Relaxed surfaces of Pt3ZnB (Cmcm)

Miller indices refer to the conventional cell with roughly a = 3.1 Å, b = 10.6 Å, c = 8.0 Å. A slab's termination, or an adsorbate's site, needn't be the most stable one. Unless it was free, the lattice is the bulk crystal's, which may come from another functional.

A (130) slab (10 B, 30 Pt and 10 Zn atoms), relaxed in r2SCAN:
50
Lattice="7.0929 0 0 0 8.2126 0 0 0 25.2702" pbc="T T F"
Zn 0.896 2.053 7.665
B 4.042 0.006 7.885
B 4.042 4.1 7.885
Pt 6.076 0.303 7.972
Pt 6.076 3.803 7.972
Pt 3.515 2.053 8.123
Pt 1.941 4.458 8.083
Pt 1.941 7.861 8.083
Zn 7.028 6.159 8.174
Pt 4.378 6.159 8.28
Zn 6.125 2.053 9.826
B 2.089 4.153 10.091
B 2.089 8.166 10.091
Pt 4.208 0.225 10.175
Pt 4.208 3.882 10.175
Pt 1.663 2.053 10.345
Pt 0.036 4.449 10.56
Pt 0.036 7.87 10.56
Pt 2.497 6.159 10.65
Zn 5.181 6.159 10.906
Zn 4.209 2.053 12.073
Pt 6.819 2.053 12.317
Pt 2.373 0.243 12.406
Pt 2.373 3.863 12.406
B 0.251 0 12.635
B 0.251 4.106 12.635
Pt 5.221 4.35 12.864
Pt 5.221 7.969 12.864
Pt 0.775 6.159 12.953
Zn 3.385 6.159 13.197
Zn 2.413 2.053 14.364
Pt 5.097 2.053 14.62
Pt 0.466 0.343 14.71
Pt 0.466 3.763 14.71
Pt 5.931 6.159 14.925
Pt 3.386 4.331 15.096
Pt 3.386 7.988 15.096
B 5.505 0.046 15.179
B 5.505 4.06 15.179
Zn 1.469 6.159 15.444
Pt 3.216 2.053 16.991
Zn 0.566 2.053 17.096
Pt 4.079 6.159 17.147
Pt 5.653 0.352 17.188
Pt 5.653 3.754 17.188
Pt 1.518 4.409 17.298
Pt 1.518 7.91 17.298
B 3.552 4.112 17.385
B 3.552 8.207 17.385
Zn 6.698 6.159 17.605

A (010) slab (12 B, 36 Pt and 12 Zn atoms), relaxed in r2SCAN with the first 24 atoms held:
60
Lattice="6.568 0 0 0 8.2126 0 0 0 29.5297" pbc="T T F"
Zn 1.642 6.159 12.213
Zn 4.926 6.159 12.213
Zn 0 2.053 12.814
Zn 3.284 2.053 12.814
Pt 1.642 0.13 13.693
Pt 4.926 0.13 13.693
Pt 1.642 3.977 13.693
Pt 4.926 3.977 13.693
Pt 0 6.159 14.444
Pt 3.284 6.159 14.444
B 0 0 15.065
B 3.284 0 15.065
B 0 4.106 15.065
B 3.284 4.106 15.065
Pt 0 2.053 15.687
Pt 3.284 2.053 15.687
Pt 1.642 4.236 16.438
Pt 4.926 4.236 16.438
Pt 1.642 8.083 16.438
Pt 4.926 8.083 16.438
Zn 0 6.159 17.316
Zn 3.284 6.159 17.316
Zn 1.642 2.053 17.918
Zn 4.926 2.053 17.918
Zn 0.007 6.159 7.653
Zn 1.831 2.053 7.897
Zn 4.746 2.053 7.893
Pt 0.005 0.287 8.495
Pt 0.005 3.819 8.495
Pt 3.29 4.115 8.474
Pt 3.29 8.204 8.474
Pt 1.701 6.159 9.583
Pt 4.882 6.159 9.578
B 1.676 0.148 9.825
B 4.901 0.146 9.828
B 1.676 3.958 9.825
B 4.901 3.96 9.828
Pt 1.639 2.053 10.776
Pt 4.933 2.053 10.779
Pt 0.002 4.301 11.251
Pt 3.289 4.273 11.298
Pt 0.002 8.018 11.251
Pt 3.289 8.046 11.298
Pt 6.484 0.099 18.78
Pt 6.484 4.008 18.78
Pt 3.609 0.03 18.947
Pt 3.609 4.076 18.947
Pt 1.668 6.159 19.171
B 1.668 4.108 19.982
B 1.668 8.211 19.982
Pt 4.959 2.053 20.449
Pt 2.205 2.053 20.523
B 4.874 4.193 20.747
B 4.874 8.126 20.747
Pt 5.227 6.159 21.383
Pt 0.259 0.312 21.493
Pt 0.259 3.795 21.493
Pt 2.92 4.749 21.532
Pt 2.92 7.57 21.532
Zn 0.946 6.159 22.391
